Relaxed structures from a DFT study of a vacancy of O beside a vacancy of O in the same plane in free-standing monolayer SnO

They can include metastable forms and reference structures, such as a clean host or a free molecule. Learned potentials proposed many of the starting structures, and made any amorphous part.

A slab (O48Sn50, charge -1, net moment 1 μB), relaxed in HSE06:
98
Lattice="18.8887 0 0 0 18.8887 0 0 0 18" pbc="T T F"
Sn 16.657 16.643 7.627
Sn 1.804 1.823 7.775
Sn 5.697 1.848 7.937
Sn 13.432 1.994 7.913
Sn 5.526 5.498 7.902
Sn 9.448 5.608 7.929
Sn 1.856 5.716 7.919
Sn 5.647 9.44 7.933
Sn 2.041 9.596 7.943
Sn 12.962 12.974 7.905
Sn 16.927 13.112 7.903
Sn 2.021 13.407 7.92
Sn 13.145 16.919 7.901
Sn 17.173 1.681 7.973
Sn 9.613 2.005 7.952
Sn 13.401 5.761 7.986
Sn 9.261 9.284 7.953
Sn 13.167 9.374 7.983
Sn 17.11 9.548 7.978
Sn 9.351 13.214 7.988
Sn 5.743 13.429 7.999
Sn 9.553 17.123 7.986
Sn 1.663 17.181 7.997
Sn 17.185 5.759 8.053
Sn 5.708 17.215 8.063
O 16.451 18.612 8.343
O 18.596 16.478 8.432
O 3.676 1.735 8.897
O 1.718 3.705 8.884
O 14.878 12.965 8.905
O 12.98 14.882 8.917
O 13.34 0.069 8.981
O 7.689 1.984 9.035
O 7.43 5.496 8.972
O 11.43 5.724 9.008
O 5.546 7.4 8.967
O 2.015 7.693 9.041
O 11.142 9.271 9.041
O 15.156 9.505 9.04
O 9.236 11.197 9.024
O 5.74 11.439 8.992
O 0.104 13.297 8.974
O 9.643 0.158 9.119
O 11.53 2.042 9.084
O 15.312 2.005 9.076
O 13.421 3.906 9.114
O 3.646 5.537 9.143
O 0.171 9.629 9.081
O 2.08 11.489 9.091
O 9.498 15.194 9.069
O 2.006 15.301 9.057
O 14.873 16.698 9.138
O 5.539 3.631 9.166
O 9.55 3.856 9.202
O 17.235 3.904 9.195
O 15.301 5.798 9.179
O 9.292 7.38 9.168
O 13.289 7.611 9.246
O 17.166 7.733 9.185
O 7.396 9.299 9.208
O 3.909 9.525 9.2
O 13.007 11.134 9.229
O 17.06 11.397 9.217
O 11.118 13.039 9.222
O 3.909 13.414 9.155
O 16.737 14.797 9.173
O 5.747 15.351 9.196
O 11.424 17.06 9.211
O 7.709 17.188 9.16
O 3.829 17.271 9.202
O 5.795 0.167 9.303
O 0.164 5.835 9.265
O 7.579 13.35 9.254
Sn 15.242 18.733 10.043
Sn 0.424 0.486 10.098
Sn 18.738 15.188 10.067
Sn 3.612 3.627 10.18
Sn 7.393 7.369 10.235
Sn 3.794 7.542 10.246
Sn 0.138 11.503 10.241
Sn 14.87 14.846 10.202
Sn 11.539 0.12 10.25
Sn 7.733 0.164 10.313
Sn 7.558 3.759 10.253
Sn 15.32 3.801 10.283
Sn 11.506 3.873 10.257
Sn 11.283 7.486 10.271
Sn 0.172 7.746 10.303
Sn 15.235 7.664 10.316
Sn 11.116 11.149 10.29
Sn 7.479 11.313 10.275
Sn 15.036 11.294 10.255
Sn 3.9 11.483 10.265
Sn 11.302 15.053 10.263
Sn 3.773 15.336 10.297
Sn 7.637 15.281 10.323
Sn 3.766 0.136 10.373
Sn 0.111 3.809 10.353

A slab (O48Sn50, charge -1, net moment 1 μB), relaxed in HSE06:
98
Lattice="18.8887 0 0 0 18.8887 0 0 0 18" pbc="T T F"
Sn 1.769 1.17 7.608
Sn 16.972 5.914 7.809
Sn 1.844 16.851 7.76
Sn 5.441 1.661 7.945
Sn 13.436 1.95 7.944
Sn 13.172 5.619 7.94
Sn 1.964 5.727 7.935
Sn 12.962 9.406 7.911
Sn 16.945 9.453 7.908
Sn 1.99 13.09 7.933
Sn 16.908 13.057 7.882
Sn 13.125 13.204 7.926
Sn 17.037 16.969 7.893
Sn 9.467 1.815 7.951
Sn 17.232 2.056 7.967
Sn 9.334 5.411 7.971
Sn 5.576 5.491 7.993
Sn 9.346 9.384 7.978
Sn 2.071 9.47 7.959
Sn 5.854 9.471 7.956
Sn 5.779 13.341 7.98
Sn 9.464 13.444 7.995
Sn 5.539 17.088 8.006
Sn 9.575 17.115 7.952
Sn 13.446 17.102 7.967
O 0.026 6.212 8.596
O 0.022 16.604 8.792
O 14.885 9.451 8.922
O 18.853 13.062 8.946
O 7.554 17.118 8.948
O 3.439 1.535 8.982
O 7.491 1.711 8.996
O 11.445 1.884 9.004
O 17.14 4.104 8.976
O 9.311 7.302 9.034
O 5.773 7.528 9.008
O 0.088 9.454 8.982
O 5.948 11.42 9.049
O 9.392 11.465 8.968
O 14.976 13.018 9.041
O 16.863 14.921 8.97
O 13.322 15.126 9.016
O 17.158 18.881 9.006
O 13.483 0.147 9.139
O 15.38 2.048 9.09
O 5.431 3.447 9.075
O 7.397 5.37 9.147
O 11.271 5.476 9.075
O 15.029 5.785 9.085
O 13.002 7.529 9.063
O 2.171 7.635 9.13
O 4.026 9.562 9.076
O 12.944 11.27 9.066
O 3.965 13.166 9.118
O 1.962 14.851 9.12
O 11.575 17.14 9.078
O 9.559 0.005 9.194
O 9.381 3.585 9.234
O 13.328 3.757 9.169
O 1.735 4.075 9.247
O 16.874 7.714 9.178
O 11.068 9.362 9.228
O 16.926 11.199 9.173
O 2.016 11.311 9.224
O 11.298 13.363 9.191
O 7.622 13.514 9.195
O 5.574 15.304 9.169
O 9.555 15.377 9.227
O 3.454 17.091 9.202
O 7.665 9.406 9.319
O 15.231 17.018 9.25
O 3.96 5.605 9.38
O 5.538 18.807 9.374
Sn 0.126 0.651 10.061
Sn 0.048 7.611 10.14
Sn 18.868 14.97 10.111
Sn 15.248 3.916 10.234
Sn 14.969 7.632 10.22
Sn 14.953 11.225 10.209
Sn 0.013 11.274 10.227
Sn 15.14 15.031 10.228
Sn 11.534 0.083 10.257
Sn 15.388 0.099 10.281
Sn 7.394 3.516 10.261
Sn 3.563 3.66 10.265
Sn 11.371 3.667 10.276
Sn 7.526 7.394 10.276
Sn 11.18 7.408 10.251
Sn 3.954 7.579 10.303
Sn 3.966 11.349 10.283
Sn 7.661 11.423 10.294
Sn 11.185 11.364 10.268
Sn 3.711 15.086 10.306
Sn 11.477 15.261 10.283
Sn 7.578 15.352 10.291
Sn 7.579 18.865 10.279
Sn 18.814 3.781 10.354
Sn 3.627 18.844 10.392

A slab (O48Sn50, charge -2), relaxed in r2SCAN+rVV10:
98
Lattice="18.7767 0 0 0 18.7767 0 0 0 18" pbc="T T F"
Sn 16.523 16.664 7.478
Sn 2.098 1.824 7.841
Sn 5.792 1.899 7.913
Sn 1.661 17.079 7.919
Sn 17.05 9.354 8.048
Sn 16.742 13.188 7.952
Sn 1.728 13.43 8.037
Sn 17.099 1.446 8.119
Sn 9.367 2.024 8.091
Sn 13.211 1.992 8.114
Sn 17.215 5.389 8.127
Sn 13.339 5.521 8.11
Sn 1.932 5.654 8.082
Sn 5.436 5.709 8.066
Sn 9.31 5.755 8.069
Sn 13.273 9.188 8.054
Sn 9.323 9.254 8.1
Sn 1.809 9.575 8.122
Sn 5.446 9.561 8.134
Sn 13.02 12.909 8.056
Sn 9.468 12.987 8.139
O 18.467 16.269 8.071
Sn 5.698 16.845 8.078
Sn 9.472 16.859 8.1
Sn 5.61 13.228 8.161
Sn 13.102 16.927 8.325
O 16.178 18.335 8.691
O 6.105 0.004 8.794
O 3.941 1.686 9.016
O 15.198 2.032 9.009
O 1.97 3.642 9.025
O 16.298 15.14 8.978
O 9.386 0.057 9.136
O 11.319 5.706 9.078
O 11.326 9.118 9.098
O 16.955 11.306 9.118
O 14.899 12.9 9.09
O 12.995 14.79 9.135
O 5.564 3.794 9.164
O 15.323 5.426 9.242
O 7.297 5.784 9.154
O 17.088 7.417 9.151
O 1.92 7.625 9.179
O 5.372 7.644 9.198
O 15.203 9.293 9.204
O 7.344 9.391 9.221
O 1.693 11.539 9.211
O 3.636 13.314 9.162
O 18.553 13.44 9.198
O 9.565 14.91 9.191
O 1.843 15.293 9.208
O 7.567 2.059 9.307
O 11.127 2.062 9.303
O 17.34 3.525 9.338
O 9.306 4.018 9.28
O 13.392 7.355 9.297
O 9.406 11.013 9.311
O 13.135 10.988 9.258
O 7.645 13.071 9.288
O 7.647 16.735 9.266
O 3.972 17.078 9.35
O 13.106 0.278 9.363
O 13.191 3.78 9.399
O 0.225 5.608 9.369
O 3.67 5.63 9.424
O 9.284 7.494 9.42
O 0.026 9.461 9.365
O 3.602 9.653 9.36
O 5.563 11.42 9.388
O 11.251 12.866 9.417
O 5.683 14.943 9.449
O 11.258 16.956 9.404
Sn 0.7 0.349 10
Sn 18.48 15.462 10.019
O 14.233 16.822 10.062
Sn 7.537 0.015 10.307
Sn 3.766 3.618 10.324
Sn 15.074 11.159 10.339
Sn 11.208 0.148 10.448
Sn 15.332 3.601 10.407
Sn 7.416 3.902 10.391
Sn 11.244 3.894 10.416
Sn 11.343 7.409 10.386
Sn 15.278 7.377 10.378
Sn 0.093 7.514 10.431
Sn 7.31 7.554 10.409
Sn 11.297 10.971 10.439
Sn 3.585 11.54 10.44
Sn 18.673 11.511 10.387
Sn 3.669 15.221 10.419
Sn 15.041 18.714 10.418
Sn 3.698 0.102 10.522
Sn 0.321 3.521 10.52
Sn 3.641 7.623 10.462
Sn 7.492 11.228 10.456
Sn 14.8 14.839 10.451
Sn 11.288 14.896 10.454
Sn 7.62 14.959 10.458

A slab (O48Sn50, charge -2), relaxed in r2SCAN+rVV10:
98
Lattice="18.7767 0 0 0 18.7767 0 0 0 18" pbc="T T F"
Sn 16.681 16.514 7.57
Sn 1.818 2.14 7.725
Sn 2.011 5.816 7.692
Sn 17.095 1.673 7.768
Sn 16.886 5.715 7.85
Sn 13.391 1.811 7.899
Sn 5.767 5.434 7.897
Sn 2.08 9.363 7.871
Sn 5.797 9.378 7.878
Sn 9.246 9.378 7.931
Sn 12.965 9.437 7.936
Sn 16.9 9.403 7.879
Sn 12.938 13.007 7.852
Sn 16.927 12.965 7.933
Sn 2.03 13.196 7.894
Sn 9.225 13.341 7.941
Sn 13.256 16.809 7.879
Sn 5.645 1.85 7.967
Sn 9.56 1.77 7.993
Sn 9.504 5.454 7.976
Sn 13.166 5.608 7.993
Sn 5.543 13.397 7.983
Sn 9.423 17.008 7.956
Sn 1.532 17.181 8.01
Sn 5.371 17.192 8.038
O 16.262 18.511 7.998
O 0.076 6.195 8.434
O 18.439 16.433 8.706
O 14.86 12.893 8.845
O 3.634 1.935 8.909
O 1.786 4.026 8.86
O 5.839 7.368 8.911
O 0.116 9.365 8.91
O 14.915 9.504 8.943
O 5.728 11.387 8.93
O 1.984 15.168 8.859
O 15.304 1.983 8.991
O 3.922 5.581 9.026
O 9.345 7.387 9.024
O 9.143 11.395 8.955
O 0.243 13.051 9.039
O 13.04 14.849 8.955
O 7.435 17.055 8.983
O 11.476 1.73 9.097
O 7.633 1.828 9.074
O 13.242 3.675 9.055
O 7.618 5.387 9.107
O 2.152 7.557 9.092
O 13.025 7.638 9.117
O 16.772 7.612 9.084
O 4.055 9.35 9.074
O 10.996 9.425 9.139
O 2.096 11.145 9.064
O 11.052 13.165 9.1
O 15.089 16.482 9.064
O 11.425 16.926 9.053
O 13.43 18.699 9.074
O 5.663 3.607 9.235
O 9.585 3.602 9.189
O 17.135 4.104 9.215
O 11.338 5.582 9.221
O 14.911 5.699 9.221
O 12.881 11.231 9.198
O 16.976 11.198 9.175
O 3.777 13.215 9.243
O 7.374 13.464 9.167
O 9.365 15.224 9.181
O 5.396 15.353 9.186
O 5.584 0.16 9.304
O 7.506 9.367 9.266
O 3.434 17.33 9.257
O 9.506 18.734 9.253
O 16.826 14.427 9.406
Sn 0.31 0.848 9.922
Sn 15.438 18.624 9.944
Sn 0.084 7.493 10.07
Sn 3.669 3.784 10.171
Sn 15.252 3.754 10.244
Sn 7.545 7.366 10.24
Sn 3.979 7.452 10.193
Sn 14.962 7.607 10.248
Sn 0.168 11.184 10.194
Sn 14.931 11.228 10.205
Sn 3.901 11.255 10.234
Sn 7.429 11.387 10.243
Sn 14.908 14.712 10.235
Sn 11.279 15.049 10.237
Sn 18.734 14.957 10.162
Sn 7.529 0.034 10.315
Sn 7.613 3.606 10.321
Sn 11.47 3.616 10.303
Sn 11.185 7.511 10.281
Sn 11.012 11.312 10.266
Sn 3.546 15.279 10.294
Sn 7.398 15.303 10.285
Sn 11.532 18.71 10.282
Sn 3.467 0.329 10.43
Sn 0.169 3.827 10.374

A slab (O48Sn50, charge -2), relaxed in r2SCAN+rVV10:
98
Lattice="18.7767 0 0 0 18.7767 0 0 0 18" pbc="T T F"
Sn 16.486 16.477 7.512
Sn 1.91 1.922 7.782
Sn 17.144 1.597 7.915
Sn 13.338 1.95 7.93
Sn 12.88 12.882 7.884
Sn 16.848 13.023 7.875
Sn 1.964 13.326 7.931
Sn 13.042 16.842 7.878
Sn 1.594 17.15 7.929
Sn 5.704 1.878 7.977
Sn 9.505 1.977 7.992
Sn 5.528 5.508 7.972
Sn 9.419 5.604 7.989
Sn 1.891 5.711 7.962
Sn 9.237 9.247 8.015
Sn 13.119 9.306 8.01
Sn 5.627 9.413 7.987
Sn 16.967 9.436 7.98
Sn 2.001 9.493 7.984
Sn 9.294 13.143 8.013
Sn 9.443 16.971 7.988
Sn 13.352 5.634 8.054
Sn 17.083 5.584 8.081
Sn 5.629 13.365 8.057
Sn 5.563 17.1 8.091
O 18.452 16.276 8.214
O 16.269 18.454 8.184
O 14.799 12.885 8.865
O 12.898 14.795 8.874
O 13.245 0.066 9.024
O 3.741 1.795 8.959
O 15.255 1.955 9.015
O 1.791 3.758 8.956
O 7.432 5.529 9.047
O 5.557 7.418 9.037
O 0.083 13.223 9.02
O 1.957 15.248 9.009
O 9.506 0.087 9.12
O 11.38 1.969 9.123
O 11.39 5.675 9.089
O 11.129 9.227 9.097
O 0.1 9.493 9.097
O 15.054 9.457 9.093
O 9.209 11.156 9.086
O 1.991 11.36 9.12
O 5.685 11.395 9.076
O 16.61 14.725 9.116
O 9.452 15.073 9.114
O 14.757 16.593 9.108
O 5.833 0.141 9.199
O 7.656 2.003 9.152
O 5.572 3.675 9.248
O 13.303 3.775 9.191
O 9.498 3.855 9.232
O 3.694 5.565 9.238
O 0.14 5.863 9.153
O 16.958 7.621 9.168
O 2.028 7.651 9.152
O 3.884 9.486 9.229
O 12.949 11.087 9.245
O 16.953 11.32 9.202
O 11.078 12.965 9.239
O 3.781 13.301 9.205
O 11.338 16.947 9.202
O 7.609 16.972 9.157
O 17.22 3.768 9.281
O 15.203 5.619 9.29
O 9.288 7.376 9.252
O 13.256 7.526 9.256
O 7.384 9.291 9.271
O 7.51 13.285 9.262
O 5.599 15.228 9.293
O 3.734 17.232 9.286
Sn 0.486 0.511 9.973
Sn 18.603 15.187 9.995
Sn 15.214 18.596 9.987
Sn 14.768 14.754 10.168
Sn 7.633 0.1 10.329
Sn 11.427 0.081 10.273
Sn 3.647 3.651 10.267
Sn 15.296 3.652 10.337
Sn 7.536 3.776 10.34
Sn 11.42 3.795 10.319
Sn 7.38 7.367 10.315
Sn 11.27 7.44 10.334
Sn 3.801 7.526 10.334
Sn 0.107 7.633 10.316
Sn 11.086 11.103 10.337
Sn 14.96 11.25 10.267
Sn 7.437 11.284 10.335
Sn 0.095 11.404 10.265
Sn 3.811 11.408 10.318
Sn 11.257 14.964 10.273
Sn 3.64 15.299 10.343
Sn 15.154 7.556 10.363
Sn 7.544 15.176 10.367
Sn 3.573 0.213 10.488
Sn 0.205 3.583 10.478

A slab (O48Sn50, charge -2), relaxed in HSE06:
98
Lattice="18.8887 0 0 0 18.8887 0 0 0 18" pbc="T T F"
Sn 16.816 16.644 7.523
Sn 17.172 1.668 7.836
Sn 1.79 2.202 7.812
Sn 1.966 5.867 7.814
Sn 13.326 16.852 7.918
Sn 9.621 1.783 8.043
Sn 13.486 1.76 7.954
Sn 5.654 1.916 8.034
Sn 5.798 5.463 8.006
Sn 16.949 5.779 7.978
Sn 2.051 9.396 8.013
Sn 5.837 9.384 7.975
Sn 9.303 9.438 8.025
Sn 16.962 9.5 8.029
Sn 13.015 13.116 7.995
Sn 2.033 13.245 7.997
Sn 5.548 13.435 8.029
Sn 9.25 13.413 7.991
Sn 9.433 17.131 7.977
Sn 1.51 17.19 8.029
O 16.38 18.597 8.031
Sn 9.601 5.474 8.067
Sn 13.242 5.646 8.087
Sn 13.042 9.555 8.069
Sn 5.38 17.334 8.063
Sn 17.027 13.128 8.225
O 0.025 6.264 8.541
O 18.527 16.37 8.728
O 2.11 15.257 8.787
O 3.627 2.002 8.965
O 1.739 4.071 8.964
O 5.896 7.368 9.038
O 5.765 11.416 8.972
O 9.157 11.479 9.019
O 13.043 14.986 9.045
O 15.267 16.435 8.994
O 11.426 17.045 9.036
O 7.445 17.175 9.014
O 11.587 1.673 9.124
O 7.67 1.884 9.102
O 15.38 1.925 9.09
O 13.325 3.66 9.05
O 3.921 5.619 9.109
O 9.429 7.417 9.099
O 0.067 9.415 9.055
O 14.99 9.628 9.086
O 14.914 13.052 9.058
O 13.538 18.696 9.13
O 7.709 5.386 9.168
O 2.128 7.599 9.235
O 13.086 7.747 9.211
O 16.802 7.669 9.192
O 4.093 9.36 9.159
O 11.033 9.524 9.245
O 2.096 11.139 9.23
O 0.319 13.155 9.241
O 11.08 13.252 9.164
O 7.371 13.553 9.194
O 9.372 15.322 9.177
O 5.395 15.468 9.181
O 5.611 0.196 9.305
O 9.707 3.591 9.254
O 5.684 3.652 9.35
O 17.173 4.159 9.334
O 11.443 5.612 9.326
O 17.079 11.301 9.314
O 3.801 13.241 9.306
O 3.412 17.485 9.262
O 9.519 18.867 9.278
O 14.915 5.741 9.377
O 7.562 9.395 9.353
O 12.944 11.337 9.351
O 16.964 14.329 9.917
Sn 0.268 0.867 9.985
Sn 15.541 18.683 9.967
Sn 0.036 7.545 10.182
Sn 7.541 0.058 10.325
Sn 11.581 3.592 10.34
Sn 3.672 3.824 10.251
Sn 15.298 3.751 10.317
Sn 7.626 7.387 10.317
Sn 3.992 7.48 10.289
Sn 0.173 11.245 10.342
Sn 3.942 11.292 10.309
Sn 7.451 11.448 10.291
Sn 18.861 15.056 10.327
Sn 11.27 15.177 10.265
Sn 3.572 15.399 10.289
Sn 7.4 15.407 10.285
Sn 11.581 18.777 10.297
Sn 3.392 0.356 10.441
Sn 7.677 3.619 10.379
Sn 11.255 7.568 10.36
Sn 15.002 7.663 10.362
Sn 14.987 11.333 10.361
Sn 11.033 11.414 10.352
Sn 14.98 14.867 10.385
Sn 0.115 3.825 10.477

A slab (O48Sn50, charge +2), relaxed in HSE06:
98
Lattice="18.8887 0 0 0 18.8887 0 0 0 18" pbc="T T F"
Sn 2.032 16.936 7.563
Sn 13.085 1.819 7.727
Sn 16.949 1.753 7.726
Sn 2.035 13.089 7.727
Sn 17.101 17.019 7.733
Sn 13.375 5.653 7.845
Sn 5.604 9.188 7.809
Sn 1.818 9.347 7.843
Sn 16.963 9.62 7.834
Sn 5.606 13.088 7.782
Sn 9.302 13.183 7.829
Sn 13.198 13.321 7.808
Sn 17.101 13.357 7.77
Sn 13.086 16.926 7.755
Sn 9.305 16.983 7.812
Sn 1.769 1.882 7.911
Sn 9.479 1.973 7.87
Sn 5.609 5.556 7.909
Sn 9.567 5.681 7.865
Sn 17.005 5.705 7.918
Sn 9.459 9.367 7.863
Sn 13.339 9.56 7.877
Sn 5.671 17.217 7.893
Sn 5.697 1.962 7.993
Sn 1.655 5.575 7.957
O 2.175 15.118 8.629
O 15.06 1.711 8.7
O 5.598 11.122 8.836
O 15.171 17.01 8.78
O 9.428 0.035 8.924
O 13.276 3.682 8.906
O 7.586 5.617 8.934
O 16.924 7.638 8.874
O 11.224 13.242 8.916
O 0.21 13.296 8.889
O 15.192 13.446 8.878
O 5.514 15.308 8.881
O 11.171 16.91 8.926
O 0.361 17.099 8.856
O 3.584 17.482 8.881
O 13.118 18.765 8.931
O 17.144 0.012 8.964
O 3.525 5.522 9.023
O 11.542 5.716 9.001
O 13.454 7.592 8.967
O 3.706 9.227 8.992
O 7.501 9.244 8.965
O 11.445 9.483 8.99
O 18.8 9.544 9.015
O 1.962 11.247 8.978
O 9.338 11.268 9.016
O 13.275 11.514 9.029
O 17.052 11.56 8.985
O 7.334 13.165 9.036
O 9.239 15.046 8.991
O 17.228 15.261 8.993
O 3.629 1.849 9.068
O 11.338 1.872 9.074
O 7.64 2.022 9.082
O 17.198 3.281 9.129
O 1.53 3.657 9.136
O 9.587 3.878 9.102
O 15.279 5.46 9.126
O 5.563 7.337 9.129
O 1.661 7.493 9.079
O 9.551 7.516 9.1
O 3.864 13.127 9.109
O 13.165 15.16 9.069
O 7.515 17.089 9.11
O 5.576 3.767 9.224
O 15.185 9.64 9.161
O 5.723 0.161 9.313
O 18.615 5.647 9.363
Sn 0.227 15.195 10.036
Sn 15.06 18.81 10.022
Sn 15.117 3.551 10.118
Sn 7.44 11.197 10.124
Sn 0.056 11.444 10.138
Sn 11.32 11.387 10.142
Sn 3.779 15.056 10.077
Sn 11.196 15.088 10.145
Sn 15.143 15.221 10.099
Sn 11.281 18.821 10.138
Sn 0.137 18.878 10.075
Sn 11.47 3.795 10.197
Sn 3.651 7.434 10.222
Sn 7.563 7.449 10.197
Sn 11.479 7.574 10.176
Sn 15.185 7.671 10.213
Sn 3.806 11.155 10.153
Sn 15.169 11.579 10.184
Sn 7.41 15.108 10.159
Sn 3.842 0.108 10.298
Sn 7.694 0.071 10.282
Sn 3.652 3.753 10.277
Sn 7.668 3.856 10.257
Sn 18.739 7.69 10.256
Sn 18.755 3.832 10.437

A slab (O48Sn50, charge +1, net moment 1 μB), relaxed in HSE06:
98
Lattice="18.8887 0 0 0 18.8887 0 0 0 18" pbc="T T F"
Sn 1.679 1.854 7.702
Sn 13.425 1.915 7.728
Sn 13.244 5.727 7.732
Sn 2.085 13.06 7.707
Sn 16.95 13.108 7.744
Sn 1.84 16.843 7.663
Sn 9.534 1.88 7.776
Sn 17.086 1.923 7.766
Sn 5.559 5.442 7.794
Sn 9.406 5.449 7.762
Sn 1.857 5.792 7.762
Sn 17.056 5.925 7.762
Sn 5.796 9.364 7.752
Sn 9.308 9.355 7.788
Sn 13.045 9.449 7.785
Sn 2.054 9.511 7.788
Sn 17.007 9.541 7.773
Sn 13.076 13.186 7.794
Sn 5.747 13.329 7.788
Sn 9.376 13.383 7.827
Sn 17.016 16.86 7.769
Sn 13.351 16.988 7.797
Sn 9.551 17.129 7.781
Sn 5.507 1.768 7.876
Sn 5.59 17.211 7.86
O 1.655 3.743 8.737
O 0.13 13.115 8.742
O 2.09 14.989 8.674
O 0.046 16.705 8.748
O 7.512 1.825 8.844
O 11.536 1.914 8.837
O 17.092 3.966 8.788
O 15.004 9.5 8.833
O 0.104 9.57 8.848
O 5.875 11.362 8.756
O 9.283 11.394 8.824
O 7.562 17.209 8.828
O 17.077 18.822 8.829
O 13.448 0.043 8.91
O 13.402 3.835 8.871
O 7.447 5.332 8.887
O 11.352 5.559 8.868
O 15.17 5.85 8.884
O 5.687 7.341 8.858
O 9.315 7.306 8.869
O 14.984 13.091 8.867
O 13.211 15.074 8.937
O 11.484 17.106 8.94
O 9.578 0.09 9.014
O 3.395 1.653 8.991
O 15.307 1.965 8.961
O 3.643 5.568 9
O 0.059 5.872 9.026
O 13.108 7.588 8.966
O 2.005 7.691 8.963
O 17.042 7.758 9.031
O 4.021 9.437 8.96
O 11.081 9.367 8.995
O 12.988 11.282 8.99
O 16.985 11.336 9.034
O 3.988 13.207 9.024
O 11.196 13.287 9.033
O 16.978 14.897 8.981
O 9.466 15.337 9.012
O 5.533 15.439 9.004
O 5.4 3.535 9.072
O 9.496 3.631 9.084
O 7.547 9.309 9.112
O 2.115 11.311 9.059
O 7.508 13.495 9.05
O 15.194 16.901 9.057
O 3.378 17.29 9.05
O 5.556 0.036 9.273
Sn 18.882 0.465 9.947
Sn 15.216 3.9 10.042
Sn 18.825 3.906 10.044
Sn 0.055 14.967 9.974
Sn 7.65 0.061 10.15
Sn 11.53 0.078 10.091
Sn 7.529 3.601 10.138
Sn 3.529 3.681 10.111
Sn 11.475 3.738 10.08
Sn 7.509 7.328 10.093
Sn 11.213 7.446 10.084
Sn 3.865 7.533 10.11
Sn 15.06 7.675 10.092
Sn 0.075 7.759 10.139
Sn 4.014 11.316 10.127
Sn 7.55 11.349 10.103
Sn 11.136 11.326 10.12
Sn 14.998 11.302 10.095
Sn 0.087 11.37 10.083
Sn 15.089 14.977 10.125
Sn 3.719 15.137 10.102
Sn 11.357 15.205 10.146
Sn 7.542 15.358 10.132
Sn 15.262 18.877 10.114
Sn 3.7 0.013 10.337

A slab (O48Sn50, charge +1, net moment 1 μB), relaxed in HSE06:
98
Lattice="18.8887 0 0 0 18.8887 0 0 0 18" pbc="T T F"
Sn 17.021 1.865 7.741
Sn 1.896 17.017 7.714
Sn 13.141 1.893 7.756
Sn 5.601 5.598 7.848
Sn 13.267 5.643 7.821
Sn 9.429 5.651 7.818
Sn 5.64 9.383 7.816
Sn 9.436 9.426 7.848
Sn 1.92 13.132 7.753
Sn 5.638 13.239 7.812
Sn 17.025 13.256 7.814
Sn 9.443 16.983 7.848
Sn 13.226 17 7.815
Sn 17.077 17.064 7.81
Sn 1.737 1.748 7.892
Sn 5.639 1.832 7.922
Sn 9.424 1.893 7.852
Sn 1.79 5.628 7.922
Sn 17.082 5.66 7.91
Sn 1.879 9.41 7.853
Sn 13.274 9.458 7.867
Sn 16.979 9.471 7.851
Sn 9.425 13.254 7.861
Sn 13.255 13.27 7.85
Sn 5.665 17.106 7.896
O 1.939 15.115 8.735
O 15.113 1.891 8.761
O 13.208 0.017 8.944
O 11.359 5.665 8.938
O 5.655 11.313 8.915
O 0.056 13.223 8.942
O 15.184 17.072 8.946
O 17.087 0.103 8.974
O 3.692 1.784 9.034
O 11.31 1.903 9.011
O 17.172 3.583 9.011
O 1.742 3.687 9.045
O 9.437 3.797 9.022
O 13.224 3.756 8.984
O 15.228 5.547 9.022
O 3.67 5.582 9.031
O 7.509 5.62 8.968
O 5.609 7.473 8.997
O 9.436 7.525 9.011
O 13.304 7.503 8.997
O 17.003 7.57 9.006
O 3.782 9.398 9.019
O 7.52 9.395 8.997
O 11.367 9.434 9.001
O 18.862 9.48 9
O 1.915 11.298 9.009
O 9.411 11.345 9.005
O 13.26 11.382 9.009
O 16.996 11.381 8.984
O 3.776 13.207 9.001
O 7.472 13.276 9.009
O 11.343 13.252 8.994
O 15.17 13.307 9.009
O 5.548 15.233 8.984
O 13.269 15.158 9.037
O 17.108 15.2 8.974
O 7.556 17.021 9.02
O 11.34 16.981 8.986
O 0.152 17.091 8.956
O 3.602 17.198 8.993
O 9.467 18.875 8.992
O 7.568 1.872 9.062
O 5.592 3.706 9.057
O 1.833 7.556 9.063
O 15.124 9.464 9.09
O 9.42 15.111 9.069
O 5.666 18.884 9.246
O 18.841 5.661 9.267
Sn 0.152 0.139 10.115
Sn 15.138 0.057 10.084
Sn 15.114 3.672 10.109
Sn 11.353 7.523 10.144
Sn 7.505 11.319 10.139
Sn 3.696 15.118 10.095
Sn 0.101 15.152 10.081
Sn 3.701 3.715 10.194
Sn 7.551 3.779 10.191
Sn 11.335 3.794 10.158
Sn 3.753 7.523 10.191
Sn 7.524 7.508 10.155
Sn 15.139 7.538 10.194
Sn 3.8 11.305 10.155
Sn 0.009 11.368 10.153
Sn 11.343 11.352 10.157
Sn 15.139 11.395 10.189
Sn 7.511 15.135 10.184
Sn 11.35 15.126 10.188
Sn 15.177 15.182 10.156
Sn 7.638 18.884 10.249
Sn 11.353 18.886 10.153
Sn 3.758 0.023 10.267
Sn 18.884 3.757 10.286
Sn 18.859 7.643 10.252
